Relaxed structures from a DFT study of perovskite SrTiO3 with 1 Sc for Ti and 1 Nb for Ti in 4 formula units; lowest arrangement found, stress-free

They can include metastable forms, forms that only their symmetry keeps from distorting, and reference structures, such as a clean host or a free molecule. Many lattices were held, and may come from another functional. Learned potentials proposed many of the starting structures, and made any amorphous part.

A crystal, started in the perovskite structure (1 Nb, 12 O, 1 Sc, 4 Sr and 2 Ti atoms), relaxed in PBEsol with the lattice free:
20
Lattice="3.9441 3.9402 0.0083 3.945 -3.9411 -0.0002 -0.0081 -0.0087 -7.9468" pbc="T T T"
O 1.931 -1.822 -7.863
O 2.027 1.856 -7.921
Sr 3.904 -0.025 -7.849
Sr 3.945 3.912 -7.843
O 5.828 0.004 -6.067
O 3.979 -2.053 -6.012
Ti 1.915 1.913 -5.934
Ti 5.846 1.908 -5.948
O 3.941 2.079 -5.897
O 2.072 0.041 -5.845
O 2.066 -2.057 -4.053
O 5.874 -1.833 -3.988
Sr 3.905 -0.045 -4.032
Sr 7.834 -0.02 -4.039
O 1.55 0.061 -2.099
Nb 5.913 -1.973 -1.965
O 3.889 1.544 -2.038
Sc 5.911 1.964 -1.972
O 4.004 -1.544 -1.925
O 6.347 -0.054 -1.875

A crystal, started in the perovskite structure (1 Nb, 12 O, 1 Sc, 4 Sr and 2 Ti atoms), relaxed in r2SCAN+rVV10 with the lattice free:
20
Lattice="3.9458 3.9454 0.0042 3.9442 -3.9438 -0.0004 -0.0037 -0.0047 -7.9756" pbc="T T T"
O 1.955 -1.9 -7.889
Sr 3.919 -0.016 -7.883
O 2.01 1.93 -7.949
Sr 3.937 3.928 -7.88
O 3.98 -2.054 -6.009
O 5.829 0.004 -6.022
Ti 1.928 1.927 -5.969
Ti 5.861 1.926 -5.973
O 2.076 0.041 -5.93
O 3.943 2.082 -5.943
O 2.03 -1.996 -4.066
Sr 3.919 -0.028 -4.06
Sr 7.859 -0.011 -4.061
O 5.893 -1.908 -4.003
Nb 5.913 -1.972 -1.983
O 4.004 -1.544 -1.956
O 1.545 0.062 -2.035
O 3.888 1.547 -2.021
Sc 5.913 1.971 -1.984
O 6.344 -0.054 -1.943

A crystal, started in the perovskite structure (1 Nb, 12 O, 1 Sc, 4 Sr and 2 Ti atoms), relaxed in LDA with the lattice free:
20
Lattice="3.8979 3.8933 0.009 3.8993 -3.8947 0.0032 -0.0122 -0.0058 -7.8963" pbc="T T T"
O 1.949 1.833 -7.866
O 1.925 -1.82 -7.812
Sr 0.007 -0.014 -7.8
Sr 3.872 -0.014 -7.798
O 5.736 -0.011 -6.016
O 3.911 -2.05 -5.929
Ti 1.921 1.923 -5.908
Ti 5.814 1.921 -5.907
O 3.876 2.059 -5.895
O 2.049 0.024 -5.808
O 5.834 -1.828 -3.957
Sr 3.883 -0.015 -4.018
Sr 7.755 -0.006 -4.021
O 5.872 1.841 -4.011
O 1.493 0.054 -2.073
Nb 5.843 -1.949 -1.959
O 3.842 1.492 -1.981
Sc 5.842 1.945 -1.958
O 3.948 -1.494 -1.945
O 6.297 -0.053 -1.858
